Relaxed structures from a DFT study of the reaction OH* + EtSH → SEt* + H2O (surface group's replacement) on hydroxylated β-Ga2O3(010), with 5.8 terminal OH and 5.8 bridging OH per nm²

They can include metastable forms and reference structures, such as a clean host or a free molecule. Learned potentials proposed many of the starting structures, and made any amorphous part.

A slab (C2Ga48H38O88S), relaxed in r2SCAN+rVV10 with the first 64 atoms held:
177
Lattice="11.595 0 0 -2.9132 11.8541 0 0 0 27.5" pbc="T T F"
H 0.086 2.013 6
H 5.876 2.017 6.003
H 3.481 5.823 6.08
H 9.279 5.826 6.08
H 0.776 6.104 6.14
H 6.575 6.106 6.142
H 3.143 9.469 6.338
H 8.938 9.467 6.337
O 2.661 6.245 6.365
O 8.458 6.245 6.366
O -0.102 5.953 6.536
O 5.697 5.956 6.537
O 2.764 10.25 6.752
O 8.56 10.249 6.751
O -0.211 1.915 6.909
O 5.583 1.913 6.912
H -0.789 7.461 7.334
H 5.008 7.463 7.335
H 4.661 0.448 7.402
H 10.461 0.448 7.402
H -1.98 11.414 7.382
H 3.818 11.414 7.382
H 4.384 3.201 7.571
H 10.173 3.206 7.567
Ga 0.117 4.928 8.009
Ga 5.914 4.929 8.009
Ga 2.827 6.977 7.999
Ga 8.624 6.977 8
O 1.466 0.061 8.066
O 7.263 0.061 8.067
O -1.32 7.886 8.054
O 4.477 7.888 8.054
O 1.3 11.826 8.139
O 7.098 11.827 8.137
O 1.547 3.789 8.156
O 7.344 3.789 8.156
O 4.306 3.982 8.152
O 10.102 3.982 8.155
O 1.374 8.075 8.207
O 7.172 8.075 8.207
Ga 1.709 9.922 8.244
Ga 7.506 9.922 8.243
Ga 1.116 1.959 8.26
Ga 6.912 1.959 8.261
Ga 2.921 4.041 9.534
Ga 8.717 4.042 9.535
Ga 4.236 1.048 9.645
Ga 10.034 1.049 9.644
O 2.686 2.036 9.598
O 8.483 2.036 9.598
O 0.06 5.902 9.586
O 5.857 5.903 9.587
O 2.857 5.961 9.554
O 8.654 5.961 9.555
Ga -0.029 7.827 9.558
Ga 5.768 7.827 9.558
O 0.17 9.835 9.603
O 5.967 9.835 9.604
Ga -1.381 10.825 9.586
Ga 4.416 10.825 9.586
O 2.834 9.941 9.747
O 8.632 9.941 9.747
O 0.026 1.931 9.768
O 5.823 1.93 9.769
O 4.152 3.98 11.049
O 9.949 3.98 11.046
O -1.291 7.883 11.039
O 1.543 3.847 11.134
O 7.338 3.853 11.13
Ga -0.032 4.837 11.068
Ga 5.761 4.849 11.081
Ga 2.904 7.002 11.072
Ga 8.695 7.009 11.069
O 4.512 7.877 11.052
O 1.332 8.012 11.139
O 7.127 8.013 11.146
O 4.279 0.044 11.185
O 10.069 0.046 11.185
Ga 1.328 1.87 11.219
Ga 7.126 1.875 11.213
Ga 1.549 9.988 11.21
Ga 7.346 9.987 11.215
O -1.402 11.813 11.156
O 4.39 11.819 11.152
O 8.569 2.065 12.65
Ga 2.992 4.04 12.569
Ga 8.778 4.055 12.555
O 0.052 5.901 12.57
O 5.849 5.896 12.594
O 2.822 5.958 12.589
O 8.619 5.969 12.59
Ga -0.124 7.816 12.563
Ga 5.669 7.814 12.602
O 0.09 9.803 12.647
O 5.89 9.801 12.648
Ga 4.349 1.063 12.722
Ga 10.148 1.067 12.723
O 0.172 1.917 12.742
O 5.957 1.941 12.739
O 2.775 2.054 12.651
O 2.708 9.934 12.746
Ga -1.484 10.813 12.712
Ga 4.321 10.805 12.697
O 8.5 9.943 12.753
O 4.289 3.974 14.014
O 10.087 3.997 13.995
O -1.411 7.854 14.017
Ga 0.084 4.881 14.082
Ga 5.857 4.894 14.126
Ga 2.826 6.97 14.126
Ga 8.593 6.974 14.13
O 4.417 7.846 14.062
O 4.28 0.034 14.248
O 10.059 0.038 14.245
Ga 7.208 1.916 14.22
O 1.628 3.885 14.165
O 7.43 3.921 14.161
O 1.254 7.953 14.162
O 7.041 7.952 14.189
Ga 1.43 9.954 14.219
Ga 7.22 9.957 14.237
O 4.361 11.843 14.227
Ga 1.423 1.895 14.254
O -1.424 11.831 14.262
Ga 3.194 4.01 15.54
Ga 8.991 4.001 15.499
Ga -0.291 7.845 15.524
O 2.818 2.16 15.628
O 8.57 2.164 15.619
O 0.086 5.944 15.597
O 2.793 5.877 15.627
O 0.039 9.696 15.584
O 5.805 9.731 15.584
O 0.045 1.949 15.666
O 5.891 1.976 15.745
O 5.814 5.903 15.676
O 8.646 5.894 15.665
Ga 5.516 7.837 15.659
O 8.523 9.94 15.749
Ga 4.246 1.038 15.802
Ga 10.011 1.039 15.797
O 2.716 9.92 15.77
Ga -1.401 10.806 15.807
Ga 4.371 10.828 15.77
H -0.039 2.747 16.222
H 5.268 5.381 16.342
H -0.357 5.465 16.334
H 3.286 6.425 16.327
H 9.208 6.391 16.335
H 6.463 1.597 16.446
H 2.164 10.388 16.45
H 7.995 10.368 16.464
H 3.475 8.388 16.79
O 10.312 4.028 16.856
O 4.1 7.659 16.904
O 4.287 4.274 17.031
O -1.34 7.497 17.014
O 4.434 -0.001 17.281
O 10.154 0.016 17.284
H 4.788 3.488 17.269
O 4.378 11.838 17.289
H -1.794 8.25 17.405
O -1.203 11.536 17.44
H 7.19 4.946 17.645
H 0.627 11.706 17.65
H 0.95 0.209 17.707
H 6.358 11.776 17.676
H 10.009 3.966 17.766
S 7.077 7.918 17.769
H 3.532 11.736 17.75
H 6.297 8.906 18.242
H 5.377 6.412 18.544
C 7.259 5.324 18.666
C 6.416 6.577 18.827
H 8.308 5.522 18.896
H 6.893 4.552 19.344
H 6.457 6.942 19.853

A slab (C2Ga48H38O88S), relaxed in r2SCAN+rVV10 with the first 64 atoms held:
177
Lattice="11.595 0 0 -2.9132 11.8541 0 0 0 27.5" pbc="T T F"
H 0.086 2.013 6
H 5.876 2.017 6.003
H 3.481 5.823 6.08
H 9.279 5.826 6.08
H 0.776 6.104 6.14
H 6.575 6.106 6.142
H 3.143 9.469 6.338
H 8.938 9.467 6.337
O 2.661 6.245 6.365
O 8.458 6.245 6.366
O -0.102 5.953 6.536
O 5.697 5.956 6.537
O 2.764 10.25 6.752
O 8.56 10.249 6.751
O -0.211 1.915 6.909
O 5.583 1.913 6.912
H -0.789 7.461 7.334
H 5.008 7.463 7.335
H 4.661 0.448 7.402
H 10.461 0.448 7.402
H -1.98 11.414 7.382
H 3.818 11.414 7.382
H 4.384 3.201 7.571
H 10.173 3.206 7.567
Ga 0.117 4.928 8.009
Ga 5.914 4.929 8.009
Ga 2.827 6.977 7.999
Ga 8.624 6.977 8
O 1.466 0.061 8.066
O 7.263 0.061 8.067
O -1.32 7.886 8.054
O 4.477 7.888 8.054
O 1.3 11.826 8.139
O 7.098 11.827 8.137
O 1.547 3.789 8.156
O 7.344 3.789 8.156
O 4.306 3.982 8.152
O 10.102 3.982 8.155
O 1.374 8.075 8.207
O 7.172 8.075 8.207
Ga 1.709 9.922 8.244
Ga 7.506 9.922 8.243
Ga 1.116 1.959 8.26
Ga 6.912 1.959 8.261
Ga 2.921 4.041 9.534
Ga 8.717 4.042 9.535
Ga 4.236 1.048 9.645
Ga 10.034 1.049 9.644
O 2.686 2.036 9.598
O 8.483 2.036 9.598
O 0.06 5.902 9.586
O 5.857 5.903 9.587
O 2.857 5.961 9.554
O 8.654 5.961 9.555
Ga -0.029 7.827 9.558
Ga 5.768 7.827 9.558
O 0.17 9.835 9.603
O 5.967 9.835 9.604
Ga -1.381 10.825 9.586
Ga 4.416 10.825 9.586
O 2.834 9.941 9.747
O 8.632 9.941 9.747
O 0.026 1.931 9.768
O 5.823 1.93 9.769
O 4.15 3.977 11.045
O 9.947 3.98 11.048
O -1.291 7.88 11.042
O 1.54 3.847 11.129
O 7.34 3.852 11.13
Ga -0.035 4.839 11.066
Ga 5.76 4.84 11.068
Ga 2.905 7.003 11.074
Ga 8.693 7.007 11.072
O 4.512 7.879 11.053
O 1.333 8.014 11.141
O 7.127 8.014 11.145
O 4.278 0.045 11.187
O 10.069 0.044 11.184
Ga 1.329 1.865 11.216
Ga 7.128 1.87 11.217
Ga 1.552 9.99 11.213
Ga 7.346 9.986 11.214
O -1.401 11.81 11.158
O 4.393 11.814 11.157
O 2.771 2.052 12.648
Ga 2.977 4.04 12.555
Ga 8.776 4.05 12.557
O 0.052 5.904 12.567
O 5.851 5.898 12.57
O 2.823 5.96 12.592
O 8.623 5.968 12.597
Ga -0.121 7.819 12.564
Ga 5.667 7.816 12.604
Ga 4.354 1.07 12.724
Ga 10.143 1.064 12.724
O 0.165 1.918 12.734
O 5.965 1.937 12.734
O 8.568 2.064 12.655
O 0.094 9.797 12.651
O 5.889 9.801 12.65
Ga -1.48 10.807 12.713
Ga 4.322 10.812 12.713
O 2.712 9.936 12.751
O 8.502 9.938 12.751
O 4.282 3.978 13.993
O 10.08 4.005 13.998
O -1.393 7.849 14.036
O 1.625 3.891 14.146
Ga 0.079 4.881 14.076
Ga 5.858 4.888 14.084
Ga 2.839 6.95 14.143
Ga 8.608 6.979 14.132
O 4.427 7.828 14.074
O 4.269 0.039 14.246
O 10.052 0.036 14.246
Ga 1.403 1.892 14.244
Ga 7.2 1.906 14.247
O 7.43 3.921 14.171
O 1.276 7.947 14.18
O 7.053 7.947 14.184
Ga 1.449 9.966 14.23
Ga 7.218 9.954 14.232
O -1.436 11.828 14.262
O 4.346 11.842 14.253
Ga 3.195 3.984 15.506
Ga 8.992 3.993 15.505
Ga -0.242 7.849 15.523
O 0.017 1.972 15.638
O 5.815 1.974 15.64
O 2.763 2.157 15.634
O 8.566 2.166 15.629
O 0.084 5.933 15.594
O 5.826 5.9 15.624
O 0.052 9.71 15.575
O 5.81 9.72 15.571
O 2.814 5.845 15.657
O 8.65 5.902 15.682
Ga 5.537 7.838 15.675
O 8.517 9.936 15.748
Ga 4.204 1.037 15.805
Ga 10.001 1.036 15.801
O 2.721 9.933 15.781
Ga -1.404 10.795 15.802
Ga 4.384 10.827 15.802
H -0.039 2.75 16.22
H 5.755 2.747 16.231
H 5.385 5.38 16.34
H -0.355 5.46 16.336
H 3.33 6.411 16.334
H 9.194 6.347 16.373
H 7.99 10.404 16.443
H 2.183 10.407 16.469
H 3.492 8.359 16.846
O 4.499 4.011 16.889
O 10.295 4.048 16.876
O 4.114 7.621 16.915
O -1.223 7.576 17.068
O 4.424 0.011 17.279
O 10.223 0.022 17.284
H 8.112 8.278 17.263
O 4.561 11.59 17.428
O -1.237 11.49 17.458
H 0.876 0.104 17.728
H 6.652 0.154 17.713
H -1.279 8.334 17.656
H 0.63 11.701 17.663
H 6.425 11.752 17.673
H 4.176 3.986 17.793
H 9.979 3.995 17.781
S 7.035 7.645 17.769
H 5.824 9.674 18.204
C 6.384 8.984 18.831
H 7.242 9.507 19.253
H 4.677 7.829 19.452
C 5.498 8.384 19.906
H 5.073 9.184 20.514
H 6.06 7.713 20.558

A slab (C2Ga48H38O88S), relaxed in r2SCAN+rVV10 with the first 64 atoms held:
177
Lattice="11.595 0 0 -2.9132 11.8541 0 0 0 27.5" pbc="T T F"
H 0.086 2.013 6
H 5.876 2.017 6.003
H 3.481 5.823 6.08
H 9.279 5.826 6.08
H 0.776 6.104 6.14
H 6.575 6.106 6.142
H 3.143 9.469 6.338
H 8.938 9.467 6.337
O 2.661 6.245 6.365
O 8.458 6.245 6.366
O -0.102 5.953 6.536
O 5.697 5.956 6.537
O 2.764 10.25 6.752
O 8.56 10.249 6.751
O -0.211 1.915 6.909
O 5.583 1.913 6.912
H -0.789 7.461 7.334
H 5.008 7.463 7.335
H 4.661 0.448 7.402
H 10.461 0.448 7.402
H -1.98 11.414 7.382
H 3.818 11.414 7.382
H 4.384 3.201 7.571
H 10.173 3.206 7.567
Ga 0.117 4.928 8.009
Ga 5.914 4.929 8.009
Ga 2.827 6.977 7.999
Ga 8.624 6.977 8
O 1.466 0.061 8.066
O 7.263 0.061 8.067
O -1.32 7.886 8.054
O 4.477 7.888 8.054
O 1.3 11.826 8.139
O 7.098 11.827 8.137
O 1.547 3.789 8.156
O 7.344 3.789 8.156
O 4.306 3.982 8.152
O 10.102 3.982 8.155
O 1.374 8.075 8.207
O 7.172 8.075 8.207
Ga 1.709 9.922 8.244
Ga 7.506 9.922 8.243
Ga 1.116 1.959 8.26
Ga 6.912 1.959 8.261
Ga 2.921 4.041 9.534
Ga 8.717 4.042 9.535
Ga 4.236 1.048 9.645
Ga 10.034 1.049 9.644
O 2.686 2.036 9.598
O 8.483 2.036 9.598
O 0.06 5.902 9.586
O 5.857 5.903 9.587
O 2.857 5.961 9.554
O 8.654 5.961 9.555
Ga -0.029 7.827 9.558
Ga 5.768 7.827 9.558
O 0.17 9.835 9.603
O 5.967 9.835 9.604
Ga -1.381 10.825 9.586
Ga 4.416 10.825 9.586
O 2.834 9.941 9.747
O 8.632 9.941 9.747
O 0.026 1.931 9.768
O 5.823 1.93 9.769
O 4.15 3.978 11.045
O 9.947 3.979 11.048
O -1.294 7.879 11.04
O 4.504 7.881 11.039
O 1.541 3.847 11.132
O 7.339 3.847 11.135
Ga -0.036 4.838 11.068
Ga 5.761 4.837 11.069
Ga 2.897 7.002 11.073
Ga 8.694 7.001 11.075
O 1.33 8.014 11.14
O 7.127 8.015 11.139
O 4.276 0.047 11.188
O 10.073 0.049 11.188
Ga 1.33 1.868 11.219
Ga 7.128 1.868 11.222
Ga 1.55 9.992 11.213
Ga 7.346 9.993 11.21
O -1.401 11.813 11.156
O 4.396 11.813 11.158
Ga 2.984 4.043 12.559
Ga 8.782 4.041 12.563
O 0.049 5.902 12.569
O 5.848 5.904 12.567
O 2.814 5.961 12.593
O 8.613 5.959 12.595
Ga -0.128 7.818 12.565
Ga 5.67 7.818 12.565
O 5.887 9.801 12.648
Ga 4.353 1.064 12.732
Ga 10.15 1.065 12.732
O 0.172 1.922 12.741
O 5.971 1.919 12.746
O 2.776 2.057 12.656
O 8.573 2.06 12.66
O 0.09 9.798 12.65
O 2.707 9.94 12.748
O 8.505 9.94 12.743
Ga -1.478 10.813 12.711
Ga 4.319 10.815 12.715
O 4.298 4.004 13.985
O 10.09 4.008 14.003
O -1.412 7.844 14.023
O 4.382 7.846 14.019
Ga 0.086 4.889 14.086
Ga 5.88 4.898 14.089
Ga 2.802 6.953 14.141
Ga 8.597 6.959 14.139
O 1.642 3.908 14.166
O 7.434 3.909 14.175
O 1.248 7.944 14.168
O 7.041 7.944 14.157
Ga 1.444 9.955 14.232
Ga 7.237 9.955 14.225
O 4.262 0.026 14.25
O 10.064 0.029 14.252
Ga 1.412 1.899 14.254
Ga 7.201 1.896 14.267
O -1.439 11.827 14.264
O 4.361 11.827 14.267
Ga 3.233 3.991 15.514
Ga 9.004 3.994 15.515
Ga -0.292 7.845 15.531
Ga 5.496 7.849 15.532
O 0.022 1.975 15.642
O 2.788 2.16 15.626
O 8.584 2.162 15.634
O 0.111 5.946 15.61
O 5.907 5.958 15.609
O 0.043 9.695 15.589
O 5.84 9.695 15.585
O 5.825 1.956 15.665
O 2.862 5.881 15.677
O 8.658 5.889 15.679
O 2.74 9.9 15.747
O 8.535 9.873 15.73
Ga 4.216 1.016 15.815
Ga 10.012 1.023 15.816
Ga -1.414 10.789 15.799
Ga 4.395 10.8 15.811
H -0.057 2.764 16.211
H 5.689 2.782 16.183
H -0.347 5.462 16.336
H 5.465 5.461 16.341
H 3.39 6.384 16.365
H 9.191 6.394 16.361
H 2.205 10.301 16.471
H 8.001 10.281 16.451
O 4.582 4.04 16.822
O 10.327 4.039 16.874
O -1.339 7.512 17.027
O 4.438 7.523 17.019
O 4.384 -0.001 17.301
O 7.334 11.851 17.285
H -1.719 8.291 17.444
H 4.058 8.301 17.438
O -1.293 11.528 17.438
O 4.584 11.535 17.442
H 0.58 11.653 17.642
H 0.755 -0.001 17.724
H 6.708 0.159 17.721
H 4.285 3.806 17.723
H 6.457 11.687 17.679
H 1.69 2.324 17.772
H 10.019 4.035 17.784
H 1.272 3.828 18.607
C 1.569 2.786 18.752
H -0.397 1.96 19.072
H 3.626 1.637 19.176
S 3.228 2.877 19.519
C 0.558 2.037 19.6
H 0.903 1.022 19.804
H 0.395 2.534 20.557

A slab (C2Ga48H38O88S), relaxed in r2SCAN+rVV10 with the first 64 atoms held:
177
Lattice="11.595 0 0 -2.9132 11.8541 0 0 0 27.5" pbc="T T F"
H 0.086 2.013 6
H 5.876 2.017 6.003
H 3.481 5.823 6.08
H 9.279 5.826 6.08
H 0.776 6.104 6.14
H 6.575 6.106 6.142
H 3.143 9.469 6.338
H 8.938 9.467 6.337
O 2.661 6.245 6.366
O 8.458 6.245 6.366
O -0.102 5.953 6.536
O 5.697 5.956 6.538
O 2.764 10.25 6.752
O 8.56 10.249 6.75
O -0.211 1.915 6.909
O 5.583 1.913 6.912
H -0.789 7.461 7.334
H 5.008 7.463 7.335
H 4.661 0.448 7.402
H 10.461 0.448 7.402
H -1.98 11.414 7.382
H 3.818 11.414 7.382
H 4.384 3.201 7.571
H 10.173 3.206 7.567
Ga 0.117 4.928 8.009
Ga 5.914 4.929 8.009
Ga 2.827 6.977 7.999
Ga 8.624 6.977 8
O 1.466 0.061 8.066
O 7.262 0.062 8.067
O -1.32 7.886 8.054
O 4.476 7.888 8.054
O 1.3 11.826 8.138
O 7.098 11.827 8.137
O 1.547 3.789 8.156
O 7.344 3.789 8.156
O 4.306 3.982 8.152
O 10.102 3.982 8.155
O 1.374 8.075 8.206
O 7.172 8.075 8.206
Ga 1.709 9.922 8.244
Ga 7.506 9.922 8.244
Ga 1.116 1.959 8.26
Ga 6.912 1.959 8.261
Ga 2.921 4.041 9.534
Ga 8.717 4.042 9.535
Ga 4.236 1.048 9.644
Ga 10.034 1.049 9.644
O 2.686 2.036 9.598
O 8.483 2.036 9.598
O 0.06 5.902 9.586
O 5.857 5.903 9.587
O 2.857 5.961 9.554
O 8.654 5.961 9.554
Ga -0.03 7.827 9.558
Ga 5.768 7.827 9.558
O 0.17 9.834 9.603
O 5.967 9.835 9.604
Ga -1.381 10.825 9.586
Ga 4.416 10.825 9.586
O 2.834 9.941 9.747
O 8.632 9.941 9.747
O 0.026 1.931 9.768
O 5.823 1.93 9.769
O -1.292 7.877 11.042
O 4.504 7.88 11.039
O 1.543 3.853 11.138
O 7.338 3.851 11.136
O 4.144 3.983 11.063
O 9.946 3.983 11.052
Ga -0.034 4.843 11.079
Ga 5.758 4.839 11.073
Ga 2.899 7 11.072
Ga 8.694 7.001 11.071
O 1.329 8.008 11.14
O 7.126 8.01 11.135
O -1.4 11.821 11.148
O 4.277 0.045 11.186
O 10.073 0.048 11.184
Ga 1.331 1.88 11.214
Ga 7.125 1.874 11.222
Ga 1.551 9.987 11.212
Ga 7.342 9.991 11.205
O 4.391 11.817 11.156
Ga 8.781 4.047 12.571
Ga 2.987 4.054 12.597
O 0.042 5.893 12.593
O 5.836 5.894 12.58
O 2.812 5.971 12.597
O 8.61 5.964 12.593
Ga -0.125 7.808 12.568
Ga 5.672 7.814 12.562
O 0.098 9.79 12.642
O 5.889 9.805 12.635
Ga 4.357 1.066 12.725
Ga 10.149 1.072 12.719
O 0.167 1.937 12.741
O 5.967 1.933 12.747
O 2.779 2.062 12.653
O 8.569 2.062 12.656
O 2.71 9.929 12.744
O 8.51 9.932 12.729
Ga -1.472 10.799 12.686
Ga 4.317 10.81 12.707
O 10.072 3.992 14.017
O -1.409 7.865 14.023
O 4.385 7.873 14.016
O 4.245 4.026 14.069
Ga 0.066 4.872 14.118
Ga 5.848 4.881 14.104
Ga 2.809 6.97 14.135
Ga 8.598 6.982 14.122
O 7.041 7.963 14.136
O 4.284 0.02 14.237
O 10.071 0.028 14.233
Ga 1.435 1.9 14.22
O 1.632 3.91 14.18
O 7.417 3.905 14.194
O 1.241 7.944 14.183
Ga 1.443 9.954 14.229
Ga 7.24 9.959 14.205
O -1.411 11.821 14.222
Ga 7.219 1.897 14.262
O 4.366 11.827 14.257
Ga 8.977 4.011 15.542
Ga -0.294 7.844 15.535
Ga 5.514 7.864 15.518
O 2.803 2.132 15.61
O 8.622 2.152 15.617
Ga 3.142 4.013 15.635
O 0.067 5.923 15.648
O 8.631 5.93 15.649
O 5.914 5.986 15.594
O 0.042 9.711 15.6
O 5.856 9.71 15.579
O 0.091 1.936 15.695
O 5.86 1.933 15.673
O 2.873 5.947 15.691
O 2.745 9.898 15.744
O 8.546 9.876 15.725
Ga 4.239 1.016 15.793
Ga 10.041 1.019 15.794
Ga -1.411 10.807 15.765
Ga 4.401 10.805 15.8
H 5.729 2.762 16.184
H -0.499 5.454 16.327
H 5.488 5.474 16.323
H 0.643 1.614 16.434
H 9.137 6.392 16.365
H 3.414 6.464 16.354
H 7.995 10.282 16.433
H 2.209 10.304 16.465
O 4.669 4.037 16.808
O 10.041 4.301 17.028
O 4.481 7.569 17.04
O -1.292 7.563 17.067
O 4.387 0.001 17.285
O 10.244 0.002 17.283
H 10.521 3.525 17.333
O -1.416 11.79 17.298
H -1.687 8.356 17.438
H 4.098 8.366 17.418
O 4.586 11.507 17.447
H 6.729 0.171 17.711
H 4.462 4.023 17.745
H -2.289 11.73 17.717
H 0.594 11.711 17.666
H 6.443 11.705 17.661
S 1.528 3.855 17.752
H 0.994 6.096 18.127
H 2.315 3.104 18.544
H 3.472 6.05 18.621
C 1.421 5.347 18.796
C 2.742 5.793 19.389
H 0.676 5.136 19.563
H 3.163 5.022 20.039
H 2.582 6.685 20

A slab (Ga48H32O88), relaxed in r2SCAN+rVV10 with the first 64 atoms held:
168
Lattice="11.595 0 0 -2.9132 11.8541 0 0 0 27.5" pbc="T T F"
H 0.086 2.013 6
H 5.876 2.017 6.003
H 3.481 5.823 6.08
H 9.279 5.826 6.08
H 0.776 6.104 6.14
H 6.575 6.106 6.142
H 3.143 9.469 6.338
H 8.938 9.467 6.337
O 2.661 6.245 6.366
O 8.458 6.245 6.366
O -0.102 5.953 6.536
O 5.697 5.956 6.538
O 2.764 10.25 6.752
O 8.56 10.249 6.75
O -0.211 1.915 6.909
O 5.583 1.913 6.912
H -0.789 7.461 7.334
H 5.008 7.463 7.335
H 4.661 0.448 7.402
H 10.461 0.448 7.402
H -1.98 11.414 7.382
H 3.818 11.414 7.382
H 4.384 3.201 7.571
H 10.173 3.206 7.567
Ga 0.117 4.928 8.009
Ga 5.914 4.929 8.009
Ga 2.827 6.977 7.999
Ga 8.624 6.977 8
O 1.466 0.061 8.066
O 7.262 0.062 8.067
O -1.32 7.886 8.054
O 4.476 7.888 8.054
O 1.3 11.826 8.138
O 7.098 11.827 8.137
O 1.547 3.789 8.156
O 7.344 3.789 8.156
O 4.306 3.982 8.152
O 10.102 3.982 8.155
O 1.374 8.075 8.206
O 7.172 8.075 8.206
Ga 1.709 9.922 8.244
Ga 7.506 9.922 8.244
Ga 1.116 1.959 8.26
Ga 6.912 1.959 8.261
Ga 2.921 4.041 9.534
Ga 8.717 4.042 9.535
Ga 4.236 1.048 9.644
Ga 10.034 1.049 9.644
O 2.686 2.036 9.598
O 8.483 2.036 9.598
O 0.06 5.902 9.586
O 5.857 5.903 9.587
O 2.857 5.961 9.554
O 8.654 5.961 9.554
Ga -0.03 7.827 9.558
Ga 5.768 7.827 9.558
O 0.17 9.834 9.603
O 5.967 9.835 9.604
Ga -1.381 10.825 9.586
Ga 4.416 10.825 9.586
O 2.834 9.941 9.747
O 8.632 9.941 9.747
O 0.026 1.931 9.768
O 5.823 1.93 9.769
O 9.948 3.981 11.048
O -1.293 7.881 11.039
O 4.506 7.877 11.042
O 1.544 3.847 11.136
O 7.338 3.852 11.132
O 4.152 3.982 11.051
Ga -0.032 4.838 11.069
Ga 5.762 4.848 11.082
Ga 2.898 7.001 11.072
Ga 8.696 7.004 11.072
O 1.329 8.012 11.138
O 7.128 8.013 11.142
O 4.277 0.045 11.185
O 10.073 0.048 11.188
Ga 1.329 1.872 11.222
Ga 7.127 1.874 11.214
Ga 1.545 9.989 11.209
Ga 7.349 9.991 11.215
O -1.402 11.815 11.157
O 4.394 11.818 11.151
Ga 2.993 4.042 12.574
Ga 8.781 4.051 12.56
O 0.048 5.9 12.572
O 5.845 5.898 12.594
O 2.817 5.959 12.59
O 8.612 5.967 12.593
Ga -0.129 7.817 12.565
Ga 5.672 7.814 12.57
O 0.088 9.804 12.644
O 5.893 9.797 12.647
Ga 4.351 1.062 12.724
Ga 10.155 1.066 12.73
O 0.177 1.921 12.748
O 5.962 1.932 12.742
O 2.778 2.058 12.656
O 8.574 2.062 12.651
O 2.705 9.937 12.74
Ga -1.481 10.816 12.714
Ga 4.321 10.801 12.694
O 8.503 9.942 12.751
O 4.292 3.989 14.016
O 10.087 4.003 14.001
O -1.421 7.853 14.017
O 4.381 7.866 14.014
Ga 0.083 4.885 14.09
Ga 5.869 4.889 14.128
Ga 2.798 6.973 14.124
Ga 8.59 6.963 14.138
O 4.279 0.031 14.247
Ga 7.216 1.903 14.224
O 1.637 3.901 14.181
O 7.435 3.914 14.16
O 7.035 7.95 14.18
O 1.236 7.952 14.15
Ga 1.434 9.955 14.22
Ga 7.236 9.96 14.238
O 4.379 11.826 14.229
O 10.07 0.035 14.252
Ga 1.431 1.898 14.262
O -1.427 11.83 14.266
Ga 8.994 3.998 15.51
Ga -0.306 7.85 15.528
Ga 5.479 7.847 15.541
O 2.829 2.161 15.624
O 8.58 2.16 15.618
Ga 3.21 4.013 15.55
O 2.83 5.912 15.644
O 0.091 5.954 15.604
O 0.042 9.696 15.584
O 5.828 9.707 15.602
O 0.047 1.958 15.662
O 5.9 1.959 15.732
O 5.871 5.947 15.65
O 8.642 5.89 15.673
O 2.736 9.888 15.743
O 8.533 9.906 15.747
Ga 4.253 1.031 15.807
Ga 10.02 1.036 15.809
Ga -1.404 10.803 15.81
Ga 4.38 10.808 15.773
H -0.022 2.744 16.235
H -0.356 5.469 16.336
H 6.468 1.599 16.445
H 5.367 5.461 16.363
H 3.338 6.402 16.353
H 9.169 6.398 16.358
H 2.186 10.315 16.443
H 7.997 10.309 16.471
O 10.317 4.032 16.861
O 4.297 4.295 17.019
O -1.368 7.522 17.014
O 4.39 7.566 17.01
O 10.192 0.005 17.282
H 3.93 8.347 17.327
O 1.524 11.849 17.284
O 4.387 11.82 17.284
H 4.706 3.505 17.381
H -1.744 8.3 17.436
O -1.214 11.525 17.446
H 0.91 0.145 17.734
H 0.635 11.707 17.663
H 3.537 11.732 17.743
H 6.411 11.738 17.697
H 10.021 4.032 17.775
